Relaxed structures from a DFT study of Mg on Si's site in SiO2 (P3221)

They can include metastable forms and reference structures, such as a clean host or a free molecule. Learned potentials proposed many of the starting structures, and made any amorphous part.

A periodic cell (MgO96Si47, charge -1, net moment 1 μB), relaxed in HSE06:
144
Lattice="-12.4556 4.3147 0 -2.4911 -12.9442 0 7.4733 4.3147 10.9336" pbc="T T T"
Si -8.583 -6.388 0.047
O -7.104 -6.094 0.632
O -2.255 -6.078 0.611
O -4.731 -10.463 0.698
O -11.816 -5.876 0.73
O -9.744 -1.809 0.722
O -4.77 -1.818 0.702
O -12.25 2.516 0.715
O -7.242 2.508 0.681
O -12.227 -2.532 1.11
O -7.253 -2.522 1.102
O -2.282 -2.521 1.108
O -9.739 1.802 1.093
O -4.743 1.829 1.118
O -4.67 -6.824 1.151
O -2.219 -11.206 1.311
O -9.474 -6.876 1.291
Si -1.215 -6.558 1.747
Si -6.115 -6.566 1.813
Si -8.665 -2.253 1.832
Si -3.706 -2.282 1.821
Si -11.152 2.078 1.809
Si -6.177 2.085 1.809
Si -3.745 -10.911 1.877
Si -10.976 -6.539 1.855
O -11.589 -7.926 2.466
O -6.621 -7.932 2.506
O -1.696 -7.896 2.504
O 0.837 -3.595 2.54
O -6.639 0.722 2.53
O -9.119 -3.61 2.564
O -4.176 -3.635 2.555
O -1.782 0.693 2.57
O -3.513 -9.74 2.945
O -1.077 -5.377 2.853
O -8.512 -1.076 2.926
O -3.6 -1.131 2.949
O 1.435 -1.056 2.894
O -6.042 3.252 2.915
O -6.039 -5.421 2.952
O -10.825 -5.556 3.152
Si -7.573 -8.609 3.622
Si -2.584 -8.603 3.633
Si -0.122 -4.325 3.61
Si -7.571 0.019 3.642
Si -10.06 4.367 3.567
Si -9.978 -4.334 3.726
Si -5.113 -4.321 3.679
Si -2.682 -0.039 3.689
O -8.478 -7.496 4.349
O -3.545 -7.526 4.334
O 1.45 1.149 4.285
O -10.964 -3.256 4.406
O -6.042 -3.221 4.399
O -1.044 -3.232 4.355
O -8.501 1.122 4.356
O -3.612 1.051 4.415
O 0.795 -5.062 4.712
O -6.621 -0.688 4.734
O -4.145 3.601 4.719
O -9.172 3.654 4.71
O -1.65 -9.292 4.751
O -4.187 -5.029 4.795
O -8.973 -4.925 4.846
O -1.711 -0.731 4.769
Si -8.668 2.314 5.433
Si 1.303 2.265 5.436
Si -8.6 -6.356 5.485
Si -3.677 -6.395 5.477
Si 1.315 -6.381 5.474
Si -1.198 -2.085 5.479
Si -6.17 -2.036 5.496
Si -3.719 2.252 5.491
O -7.252 2.663 6.116
O -7.181 -6.172 6.21
O -2.248 -6.118 6.168
O -4.739 -1.786 6.193
O 0.215 -1.78 6.188
O -9.741 -1.742 6.192
O -2.296 2.484 6.208
O 2.706 2.502 6.184
O 2.718 -2.468 6.546
O 0.204 1.785 6.519
O -4.712 -6.94 6.582
O 0.238 -6.84 6.585
O -2.263 -2.569 6.582
O -7.258 -2.429 6.61
O -4.809 1.845 6.597
O -7.233 6.131 6.552
Si -6.123 -6.671 7.315
Si -1.179 -6.564 7.291
Si -3.685 -2.31 7.306
Si -8.675 -2.172 7.336
Si 1.314 -2.218 7.29
Si -1.19 2.028 7.295
Si -6.255 2.108 7.26
Si 3.808 2.067 7.276
O -6.848 0.749 7.846
O -4.177 -3.692 7.949
O -1.667 -7.92 8.009
O 3.304 -7.877 8.008
O 0.834 -3.582 7.999
O -1.641 0.662 8.021
O 3.349 0.715 8.024
O -4.162 4.899 7.972
O -1.026 -5.397 8.392
O 3.833 -5.333 8.446
O -3.504 -1.156 8.424
O 1.454 -1.052 8.395
O -6.107 3.209 8.432
O -1.019 3.196 8.398
O 3.943 3.243 8.369
O -5.963 -5.568 8.451
Si 2.385 -8.612 9.1
Si -5.153 -4.321 9.107
Si -0.09 -4.299 9.109
Si 4.73 -4.137 9.106
Si -2.577 -0.053 9.142
Si 2.359 0.064 9.123
Si -5.115 4.275 9.114
Si -0.126 4.331 9.113
O 3.715 -2.946 9.604
O -6.143 -3.254 9.676
O 1.387 1.196 9.737
O 1.417 -7.548 9.829
O -1.028 -3.228 9.85
O -3.509 1.076 9.811
O -6.021 5.412 9.811
O -1.084 5.43 9.792
O -4.153 -4.977 10.221
O 0.86 -5.01 10.205
O -4.178 3.579 10.223
O 5.785 3.611 10.219
O -1.632 -0.726 10.262
O 3.217 -0.542 10.349
O -6.851 -0.233 10.322
O 0.795 3.676 10.267
Mg -5.971 -1.781 10.82
Si 1.307 -6.376 10.922
Si 3.757 -1.973 10.887
Si -3.682 2.218 10.93
Si 6.271 2.25 10.926
Si 1.275 2.285 10.922
Si -1.204 6.6 10.907

A periodic cell (MgO96Si47, charge -2), relaxed in HSE06:
144
Lattice="-12.4556 4.3147 0 -2.4911 -12.9442 0 7.4733 4.3147 10.9336" pbc="T T T"
Si -6.168 -10.645 0.042
Si -3.707 -6.373 0.007
O -4.658 -10.576 0.668
O -2.294 -6.085 0.735
O -12.169 -6.027 0.681
O -7.254 -6.023 0.662
O -9.778 -1.788 0.732
O -4.778 -1.844 0.695
O -7.203 2.408 0.719
O -12.22 2.484 0.697
O -2.155 -11.192 1.123
O -4.776 -6.813 1.123
O -12.263 -2.524 1.088
O -7.28 -2.521 1.109
O -2.268 -2.523 1.098
O -9.717 1.745 1.065
O -4.661 1.674 1.207
O -9.669 -6.638 1.279
Si -3.609 -10.968 1.79
Si -11.144 -6.471 1.85
Si -6.226 -6.531 1.777
Si -1.21 -6.55 1.831
Si -8.694 -2.255 1.833
Si -3.691 -2.259 1.806
Si -11.119 2.043 1.798
Si -6.1 2.003 1.826
O -11.661 -7.855 2.489
O -6.699 -7.864 2.546
O -4.147 -3.612 2.544
O -1.577 0.623 2.539
O -1.687 -7.907 2.555
O -9.188 -3.593 2.577
O 0.844 -3.6 2.564
O -6.598 0.66 2.577
O -3.502 -9.793 2.891
O -6.066 -5.368 2.902
O -1.042 -5.378 2.922
O -8.517 -1.094 2.94
O -3.554 -1.08 2.896
O 1.494 -1.085 2.88
O -6.018 3.201 2.917
O -11.132 -5.34 3.006
Si -2.624 -8.67 3.626
Si -7.602 -8.624 3.632
Si -5.088 -4.332 3.639
Si -2.596 -0.004 3.617
Si -10.043 4.335 3.608
Si -10.126 -4.287 3.694
Si -0.108 -4.296 3.673
Si -7.561 -0.019 3.667
O -3.653 -7.636 4.304
O -3.527 1.128 4.291
O -8.554 -7.568 4.395
O -11.034 -3.195 4.43
O -5.977 -3.234 4.412
O -1.052 -3.195 4.372
O -8.485 1.095 4.365
O 1.463 1.065 4.386
O -9.022 3.647 4.644
O -1.685 -9.361 4.739
O -4.146 -5.086 4.703
O -4.155 3.626 4.742
O -9.169 -5.034 4.761
O 0.806 -5.018 4.774
O -6.645 -0.731 4.79
O -1.72 -0.694 4.766
Si -3.685 -6.458 5.412
Si -8.604 2.304 5.431
Si -3.666 2.258 5.433
Si -8.685 -6.388 5.484
Si -6.142 -2.076 5.523
Si -1.151 -2.02 5.487
Si 1.296 2.241 5.481
Si 1.259 -6.352 5.554
O -2.227 -6.291 6.025
O 0.291 -1.66 6.079
O -7.169 2.551 6.134
O -7.263 -6.112 6.193
O -9.737 -1.789 6.2
O -2.247 2.501 6.154
O 2.711 2.529 6.195
O -4.738 -1.785 6.255
O -4.763 -6.853 6.55
O 2.784 -2.366 6.546
O -7.247 -2.546 6.6
O -2.219 -2.454 6.613
O -4.723 1.778 6.558
O 0.221 1.779 6.593
O -7.261 6.111 6.607
O 0.21 -6.852 6.651
Si 1.296 -2.3 7.218
Si -1.281 -6.688 7.309
Si -6.16 -6.56 7.284
Si -8.671 -2.256 7.307
Si -1.212 2.005 7.293
Si -6.139 2.065 7.273
Si 3.772 2.067 7.32
Si -3.625 -2.238 7.356
O 0.823 -3.692 7.693
O -1.757 -8.19 7.798
O 3.302 -7.93 8.021
O -4.108 -3.634 7.992
O -1.709 0.631 7.965
O -6.65 0.718 7.994
O 3.279 0.704 8.011
O -4.145 5.028 8.015
O -5.992 -5.401 8.389
O 3.96 -5.411 8.405
O 1.421 -1.139 8.375
O -5.994 3.22 8.393
O 3.927 3.218 8.434
O -1.412 -5.707 8.497
O -3.56 -1.094 8.495
O -1.132 3.104 8.469
Si -0.127 4.234 9.049
Si 2.344 -8.593 9.144
Si -5.018 -4.332 9.113
Mg -0.292 -4.307 9.105
Si -7.574 0.005 9.114
Si 2.333 -0.048 9.089
Si -5.101 4.346 9.117
Si -2.637 0.053 9.162
O -1.372 -2.889 9.738
O -3.607 1.232 9.718
O 1.401 -7.51 9.833
O -5.947 -3.221 9.823
O 3.962 -3.22 9.845
O 1.394 1.043 9.823
O -1.034 5.354 9.775
O -6.067 5.451 9.778
O -4.129 -5.062 10.234
O -6.633 -0.709 10.214
O 3.302 -0.707 10.205
O 0.821 3.573 10.184
O 5.795 3.646 10.247
O -4.205 3.697 10.291
O -1.769 -0.418 10.43
O 0.829 -4.941 10.5
Si -6.107 -2.056 10.923
Si -1.262 -1.907 10.926
Si 1.271 2.216 10.916
Si -3.716 2.295 10.925
Si 6.276 2.271 10.924
Si -1.13 6.508 10.898

A periodic cell (MgO96Si47, charge -1, net moment 1 μB), relaxed in DD-r2SCAN (41.7% exact exchange):
144
Lattice="-12.2604 4.2471 0 -2.4521 -12.7414 0 7.3562 4.2471 10.7833" pbc="T T T"
Si -8.444 -6.274 0.049
O -6.96 -6.014 0.599
O -2.189 -5.976 0.58
O -7.084 2.479 0.624
O -4.616 -10.302 0.658
O -11.593 -5.792 0.691
O -9.544 -1.789 0.671
O -4.646 -1.785 0.653
O -12.008 2.482 0.678
O -11.998 -2.49 1.122
O -7.088 -2.487 1.126
O -2.198 -2.49 1.128
O -9.534 1.771 1.113
O -4.627 1.794 1.139
O -4.563 -6.733 1.165
O -2.149 -11.061 1.331
O -9.294 -6.776 1.303
Si -1.189 -6.482 1.723
Si -10.798 -6.461 1.828
Si -6.012 -6.498 1.793
Si -3.635 -2.275 1.793
Si -8.517 -2.249 1.805
Si -10.957 2.018 1.789
Si -6.076 2.029 1.777
Si -3.694 -10.76 1.862
O -6.536 -7.861 2.448
O -11.426 -7.841 2.403
O -1.685 -7.821 2.439
O -6.571 0.665 2.444
O -8.996 -3.608 2.489
O -4.135 -3.628 2.476
O -1.78 0.636 2.5
O -11.452 0.659 2.468
O -3.479 -9.628 2.948
O -5.97 -5.384 2.947
O -1.086 -5.339 2.854
O -3.569 -1.163 2.947
O -8.409 -1.109 2.926
O 1.402 -1.086 2.902
O -5.98 3.155 2.91
O -10.694 -5.5 3.131
Si -9.918 4.294 3.528
Si -7.489 -8.482 3.578
Si -2.567 -8.47 3.589
Si -5.059 -4.26 3.624
Si -0.148 -4.259 3.562
Si -7.482 0.014 3.587
Si -2.675 -0.045 3.642
Si -9.856 -4.27 3.668
O -3.514 -7.37 4.241
O -1.057 -3.136 4.246
O 1.408 1.166 4.195
O -8.38 -7.347 4.255
O -10.82 -3.163 4.298
O -5.972 -3.135 4.295
O -8.399 1.139 4.254
O -3.593 1.071 4.312
O -1.647 -9.112 4.729
O 0.753 -4.938 4.697
O -1.715 -0.677 4.748
O -6.534 -0.634 4.699
O -9.035 3.64 4.693
O -4.12 3.577 4.706
O -4.14 -4.912 4.762
O -8.871 -4.819 4.81
Si -3.605 -6.272 5.404
Si 1.306 -6.261 5.399
Si -8.455 -6.24 5.409
Si -6.06 -1.985 5.414
Si -1.17 -2.033 5.401
Si -3.657 2.226 5.423
Si 1.297 2.246 5.369
Si -8.519 2.29 5.363
O -2.164 -6.022 6.046
O -7.09 2.589 6.01
O -7.018 -6.075 6.072
O -4.619 -1.765 6.07
O 0.256 -1.754 6.061
O -9.543 -1.717 6.072
O -2.217 2.433 6.081
O 2.714 2.462 6.069
O -4.589 -6.832 6.529
O 0.283 -6.743 6.533
O -2.181 -2.541 6.525
O -7.102 -2.396 6.548
O 2.717 -2.438 6.493
O 0.248 1.747 6.473
O -7.067 6.027 6.511
O -4.687 1.79 6.559
Si -6.017 -6.59 7.208
Si -1.148 -6.492 7.191
Si -3.617 -2.311 7.203
Si -8.525 -2.167 7.235
Si 1.3 -2.21 7.189
Si -6.141 2.034 7.178
Si -1.163 1.964 7.195
Si 3.764 2.004 7.185
O -6.748 0.686 7.742
O -4.129 -3.694 7.793
O -4.125 4.781 7.815
O -1.665 -7.849 7.856
O 3.232 -7.801 7.86
O 0.79 -3.571 7.852
O -1.642 0.6 7.876
O 3.274 0.651 7.88
O -1.036 -5.365 8.32
O -3.474 -1.194 8.347
O 1.395 -1.076 8.314
O -1.038 3.101 8.318
O 3.86 3.141 8.305
O -5.907 -5.523 8.366
O 3.744 -5.292 8.365
O -6.036 3.118 8.353
Si 2.325 -8.481 8.979
Si -5.111 -4.254 8.968
Si -0.12 -4.238 8.986
Si 4.625 -4.089 8.997
Si -2.564 -0.066 9.019
Si 2.295 0.05 8.999
Si -5.056 4.207 8.984
Si -0.153 4.255 8.985
O -6.083 -3.172 9.484
O 3.633 -2.884 9.457
O -3.485 1.081 9.641
O 1.346 1.203 9.577
O -5.943 5.365 9.641
O -1.089 5.377 9.62
O 1.371 -7.391 9.656
O -1.047 -3.146 9.681
O -4.123 -4.864 10.104
O 0.823 -4.89 10.106
O -4.123 3.56 10.107
O 5.676 3.597 10.125
O -1.619 -0.678 10.156
O 3.145 -0.515 10.233
O -6.788 -0.216 10.232
O 0.761 3.647 10.153
Mg -5.853 -1.743 10.638
Si 3.705 -1.934 10.742
Si -1.175 6.52 10.748
Si 1.295 -6.256 10.773
Si -3.612 2.198 10.773
Si 6.191 2.235 10.779
Si 1.271 2.265 10.772

A periodic cell (MgO96Si47, charge -2), relaxed in DD-r2SCAN (41.7% exact exchange):
144
Lattice="-12.2604 4.2471 0 -2.4521 -12.7414 0 7.3562 4.2471 10.7833" pbc="T T T"
Si -6.054 -10.435 0.04
Si -3.64 -6.255 0.004
O -4.54 -10.377 0.622
O -11.937 -5.935 0.648
O -7.101 -5.929 0.62
O -4.654 -1.82 0.648
O -11.984 2.467 0.65
O -2.21 -5.996 0.678
O -9.577 -1.744 0.688
O -7.044 2.369 0.679
O -4.66 -6.706 1.144
O -12.02 -2.485 1.115
O -7.12 -2.485 1.127
O -2.181 -2.482 1.126
O -9.521 1.717 1.085
O -2.086 -11.011 1.151
O -4.537 1.662 1.215
O -9.477 -6.549 1.28
Si -3.55 -10.808 1.769
Si -6.12 -6.453 1.753
Si -1.18 -6.474 1.802
Si -10.952 -6.401 1.824
Si -3.618 -2.251 1.785
Si -8.543 -2.237 1.808
Si -5.985 1.95 1.802
Si -10.935 1.994 1.77
O -11.486 -7.783 2.421
O -6.615 -7.782 2.485
O -1.686 -7.832 2.473
O -9.069 -3.57 2.508
O -4.099 -3.609 2.468
O 0.794 -3.584 2.477
O -6.496 0.601 2.503
O -1.597 0.578 2.455
O -3.483 -9.68 2.904
O -6.001 -5.323 2.9
O -1.063 -5.337 2.918
O -8.401 -1.11 2.938
O -3.525 -1.113 2.906
O 1.449 -1.11 2.885
O -5.944 3.108 2.92
O -10.967 -5.307 2.998
Si -7.508 -8.492 3.592
Si -2.612 -8.531 3.579
Si -5.038 -4.261 3.589
Si -9.991 -4.22 3.646
Si -0.138 -4.23 3.613
Si -7.461 -0.01 3.615
Si -2.583 -0.006 3.57
Si -9.911 4.27 3.562
O -3.61 -7.46 4.212
O -8.37 1.138 4.247
O -3.498 1.138 4.211
O -8.45 -7.415 4.312
O -10.895 -3.113 4.336
O -5.911 -3.125 4.295
O -1.06 -3.107 4.274
O 1.411 1.101 4.276
O -8.917 3.643 4.644
O -1.683 -9.165 4.716
O -4.116 -4.955 4.693
O -9.04 -4.91 4.737
O 0.777 -4.899 4.729
O -1.694 -0.635 4.729
O -4.109 3.605 4.72
O -6.57 -0.664 4.775
Si -3.614 -6.326 5.347
Si -8.535 -6.263 5.416
Si -6.036 -2.015 5.443
Si -1.117 -1.966 5.409
Si -3.595 2.239 5.368
Si 1.289 2.233 5.404
Si -8.458 2.29 5.359
Si 1.248 -6.228 5.476
O -2.152 -6.172 5.923
O 0.335 -1.648 5.968
O -7.014 2.509 6.019
O -2.164 2.459 6.041
O -7.096 -6.014 6.07
O -9.543 -1.761 6.077
O -4.622 -1.752 6.132
O 2.716 2.495 6.072
O -4.637 -6.755 6.505
O -7.091 -2.516 6.537
O 2.788 -2.362 6.494
O 0.268 1.743 6.536
O -4.604 1.751 6.514
O 0.245 -6.74 6.594
O -2.144 -2.409 6.551
O -7.098 6.029 6.568
Si 1.294 -2.302 7.119
Si -1.248 -6.593 7.213
Si -6.049 -6.481 7.189
Si -8.524 -2.249 7.202
Si -6.034 2.009 7.18
Si -1.172 1.952 7.196
Si 3.723 2.022 7.224
Si -3.556 -2.214 7.256
O 0.797 -3.687 7.554
O -1.74 -8.082 7.671
O -1.691 0.587 7.836
O 3.222 -7.854 7.868
O -4.066 -3.603 7.854
O -6.567 0.663 7.852
O 3.207 0.656 7.862
O -4.107 4.907 7.87
O -5.919 -5.354 8.314
O 3.878 -5.377 8.329
O 1.386 -1.173 8.29
O -5.937 3.134 8.318
O -1.412 -5.646 8.412
O -3.535 -1.095 8.403
O -1.122 3.027 8.378
O 3.823 3.139 8.362
Si -0.142 4.174 8.927
Si 2.275 -8.451 9.018
Si -4.963 -4.261 8.993
Mg -0.31 -4.236 8.981
Si 2.272 -0.051 8.961
Si -7.483 -0.001 8.991
Si -2.615 0.052 9.039
Si -5.051 4.277 8.995
O -1.374 -2.808 9.571
O 1.345 1.061 9.647
O -3.564 1.243 9.565
O -1.048 5.3 9.612
O -5.994 5.406 9.617
O 1.365 -7.33 9.661
O -5.883 -3.135 9.663
O 3.865 -3.135 9.668
O -4.076 -4.942 10.128
O -6.551 -0.656 10.117
O 3.227 -0.655 10.1
O 0.796 3.559 10.077
O 5.673 3.631 10.142
O -4.163 3.672 10.18
O -1.756 -0.385 10.311
O 0.801 -4.803 10.394
Si -1.096 6.426 10.748
Si -6.004 -2.001 10.782
Si -1.228 -1.862 10.773
Si 1.267 2.201 10.764
Si -3.642 2.282 10.779
Si 6.19 2.264 10.777

A periodic cell (MgO96Si47, charge -2), relaxed in r2SCAN:
144
Lattice="-12.2978 4.2601 0 -2.4596 -12.7802 0 7.3787 4.2601 10.8319" pbc="T T T"
Si -6.064 -10.452 0.041
Si -13.398 -6.257 0.002
Si -3.645 -6.263 0
O -4.526 -10.4 0.602
O -11.947 -5.949 0.63
O -7.098 -5.941 0.601
O -4.639 -1.812 0.632
O -11.993 2.492 0.63
O -2.187 -6.007 0.65
O -9.578 -1.731 0.671
O -7.039 2.389 0.658
O -12.027 -2.505 1.144
O -9.524 1.715 1.116
O -2.066 -11.049 1.187
O -4.647 -6.734 1.17
O -7.114 -2.499 1.156
O -2.158 -2.501 1.155
O -4.524 1.657 1.238
O -9.478 -6.58 1.309
Si -3.557 -10.85 1.781
Si -6.132 -6.484 1.76
Si -1.179 -6.507 1.807
Si -10.978 -6.436 1.832
Si -8.564 -2.251 1.817
Si -3.62 -2.27 1.796
Si -5.996 1.946 1.809
Si -10.964 1.992 1.779
O -11.521 -7.842 2.407
O -1.606 0.55 2.448
O -1.699 -7.889 2.456
O -6.633 -7.837 2.477
O -4.114 -3.652 2.456
O -9.104 -3.608 2.494
O 0.786 -3.625 2.459
O -6.522 0.573 2.489
O -3.525 -9.726 2.946
O -6.044 -5.358 2.936
O -3.554 -1.139 2.948
O 1.43 -1.134 2.927
O -1.094 -5.374 2.952
O -11.021 -5.347 3.032
O -8.451 -1.131 2.978
O -5.983 3.098 2.955
Si -2.636 -8.554 3.594
Si -7.54 -8.52 3.611
Si -5.068 -4.272 3.605
Si -0.153 -4.245 3.625
Si -7.498 -0.006 3.631
Si -2.598 -0.009 3.592
Si -9.953 4.283 3.58
Si -10.035 -4.234 3.659
O -3.643 -7.456 4.207
O -8.42 1.166 4.237
O -3.529 1.154 4.215
O -8.5 -7.422 4.31
O -10.954 -3.106 4.329
O -5.956 -3.106 4.28
O -1.087 -3.101 4.269
O 1.392 1.128 4.267
O -4.141 -4.935 4.746
O -8.953 3.687 4.696
O -1.697 -9.162 4.759
O -9.07 -4.895 4.778
O 0.777 -4.885 4.766
O -6.599 -0.63 4.823
O -1.696 -0.609 4.779
O -4.124 3.641 4.767
Si -8.554 -6.27 5.439
Si -3.62 -6.329 5.372
Si -1.112 -1.966 5.434
Si -8.478 2.308 5.385
Si -3.599 2.255 5.397
Si 1.298 2.253 5.426
Si 1.256 -6.239 5.498
Si -6.051 -2.007 5.462
O -2.132 -6.177 5.925
O 0.364 -1.655 5.979
O -7.005 2.524 6.02
O -7.089 -6.022 6.072
O -9.549 -1.759 6.08
O -4.609 -1.747 6.128
O -2.142 2.478 6.05
O 2.751 2.517 6.073
O -4.623 -6.788 6.559
O 0.268 -6.771 6.642
O -7.087 -2.536 6.585
O -2.125 -2.433 6.601
O 2.83 -2.382 6.553
O -4.59 1.746 6.571
O 0.297 1.734 6.585
O -7.092 6.042 6.621
Si -1.248 -6.615 7.245
Si -6.061 -6.513 7.221
Si -8.545 -2.269 7.232
Si 1.309 -2.327 7.156
Si -1.165 1.949 7.23
Si -6.048 2.004 7.212
Si -3.564 -2.229 7.284
Si 3.739 2.021 7.254
O 0.808 -3.73 7.581
O -1.75 -8.124 7.689
O 3.228 -7.909 7.878
O -4.089 -3.636 7.868
O -6.592 0.634 7.865
O -1.696 0.563 7.853
O 3.213 0.633 7.87
O -4.127 4.891 7.88
O 1.37 -1.194 8.349
O -5.962 -5.39 8.374
O 3.867 -5.417 8.39
O -1.138 3.02 8.437
O -5.985 3.126 8.378
O 3.807 3.134 8.421
O -1.436 -5.667 8.459
O -3.571 -1.107 8.451
Si -4.995 -4.273 9.035
Mg -0.316 -4.25 9.025
Si -7.52 -0.003 9.032
Si 2.268 -0.049 8.999
Si -0.151 4.192 8.969
Si -5.081 4.287 9.033
Si 2.269 -8.476 9.057
Si -2.631 0.049 9.079
O -1.4 -2.815 9.604
O -3.591 1.258 9.592
O -1.081 5.33 9.638
O -6.032 5.438 9.641
O 1.351 -7.331 9.682
O -5.932 -3.129 9.688
O 3.848 -3.128 9.684
O 1.329 1.086 9.668
O 0.799 3.605 10.146
O -4.094 -4.928 10.196
O -6.577 -0.629 10.188
O 3.235 -0.626 10.166
O -4.181 3.704 10.243
O 5.685 3.667 10.208
O -1.761 -0.37 10.37
O 0.805 -4.789 10.462
Si -1.227 -1.867 10.82
Si 1.279 2.222 10.813
Si -3.645 2.297 10.828
Si 6.216 2.281 10.826
Si -1.096 6.457 10.796

A periodic cell (MgO96Si47, charge -1, net moment 1 μB), relaxed in HSEsol:
144
Lattice="-12.3311 4.2716 0 -2.4662 -12.8149 0 7.3987 4.2716 10.8366" pbc="T T T"
Si -8.481 -6.316 0.05
Si -11.038 -2.058 0.002
O -6.989 -6.04 0.595
O -2.2 -6 0.578
O -7.137 2.493 0.645
O -4.639 -10.391 0.668
O -11.618 -5.827 0.654
O -9.612 -1.782 0.691
O -4.68 -1.794 0.663
O -12.078 2.471 0.657
O -12.075 -2.512 1.135
O -7.14 -2.501 1.13
O -2.217 -2.509 1.134
O -9.6 1.748 1.128
O -4.662 1.793 1.142
O -4.582 -6.77 1.168
O -2.139 -11.136 1.274
O -9.327 -6.821 1.317
Si -1.205 -6.516 1.733
Si -3.646 -10.866 1.833
Si -10.846 -6.494 1.823
Si -6.04 -6.528 1.796
Si -8.57 -2.253 1.819
Si -3.657 -2.279 1.806
Si -11.035 2.025 1.793
Si -6.109 2.042 1.793
O -11.49 -7.876 2.399
O -1.713 -7.864 2.44
O -6.565 -7.898 2.453
O -9.042 -3.622 2.504
O -4.151 -3.638 2.501
O 0.796 -3.602 2.494
O -1.736 0.61 2.513
O -6.602 0.674 2.471
O -3.49 -9.713 2.944
O -1.101 -5.371 2.872
O -8.459 -1.106 2.943
O 1.399 -1.08 2.889
O -6.006 3.182 2.922
O -6.001 -5.407 2.955
O -3.585 -1.154 2.956
O -10.757 -5.524 3.13
Si -9.982 4.326 3.52
Si -7.517 -8.527 3.59
Si -2.59 -8.543 3.592
Si -5.079 -4.288 3.645
Si -0.158 -4.289 3.589
Si -7.522 0.014 3.612
Si -9.909 -4.296 3.682
Si -2.662 -0.043 3.65
O 1.407 1.165 4.207
O -3.549 -7.451 4.273
O -8.419 -7.392 4.274
O -10.881 -3.188 4.323
O -6.002 -3.171 4.337
O -1.083 -3.178 4.291
O -8.447 1.138 4.288
O -3.585 1.086 4.314
O -1.645 -9.168 4.735
O 0.76 -4.973 4.718
O -6.572 -0.65 4.723
O -4.123 3.606 4.719
O -9.093 3.66 4.685
O -4.152 -4.96 4.777
O -8.919 -4.852 4.828
O -1.737 -0.7 4.788
Si -8.508 -6.281 5.434
Si -3.629 -6.332 5.427
Si 1.313 -6.303 5.426
Si -1.2 -2.064 5.446
Si -6.101 -2.004 5.448
Si -3.67 2.241 5.433
Si -8.575 2.316 5.38
Si 1.3 2.254 5.381
O -7.141 2.648 6.022
O -7.071 -6.101 6.115
O -2.183 -6.07 6.077
O -4.658 -1.765 6.112
O 0.23 -1.778 6.113
O -9.601 -1.721 6.105
O -2.238 2.456 6.125
O 2.724 2.472 6.087
O 2.723 -2.432 6.517
O 0.243 1.76 6.493
O -7.117 6.052 6.532
O -4.625 -6.857 6.574
O 0.283 -6.789 6.563
O -2.223 -2.581 6.574
O -7.146 -2.417 6.592
O -4.729 1.796 6.552
Si -1.152 -6.526 7.226
Si 1.304 -2.218 7.231
Si -1.167 1.986 7.232
Si 3.779 2.017 7.21
Si -6.184 2.062 7.179
Si -6.062 -6.614 7.253
Si -3.654 -2.297 7.257
Si -8.58 -2.171 7.276
O -6.817 0.706 7.722
O -1.66 -7.886 7.909
O 3.254 -7.838 7.907
O -4.209 -3.656 7.897
O 0.824 -3.593 7.908
O -1.632 0.617 7.929
O 3.293 0.66 7.918
O -4.141 4.822 7.873
O -1.037 -5.38 8.347
O 3.877 3.168 8.326
O -5.966 -5.53 8.416
O 3.776 -5.316 8.41
O -3.494 -1.164 8.385
O 1.397 -1.072 8.356
O -6.06 3.132 8.376
O -1.036 3.134 8.355
Si 2.337 -8.535 9.02
Si -0.101 -4.268 9.036
Si 4.67 -4.095 9.015
Si 2.31 0.055 9.043
Si -5.088 4.226 9.03
Si -0.145 4.284 9.034
Si -5.157 -4.288 9.06
Si -2.563 -0.053 9.074
O 3.659 -2.902 9.499
O -6.151 -3.193 9.616
O 1.353 1.21 9.627
O 1.371 -7.453 9.71
O -1.041 -3.176 9.737
O -3.491 1.094 9.702
O -6.003 5.374 9.686
O -1.094 5.409 9.671
O -4.17 -4.906 10.189
O 0.841 -4.937 10.157
O -1.614 -0.689 10.204
O -6.756 -0.176 10.224
O -4.155 3.579 10.165
O 5.711 3.599 10.158
O 0.768 3.67 10.211
O 3.169 -0.517 10.279
Si 1.311 -6.311 10.835
Si 3.73 -1.945 10.789
Mg -5.907 -1.714 10.773
Si 6.217 2.231 10.825
Si 1.275 2.277 10.829
Si -1.189 6.537 10.823
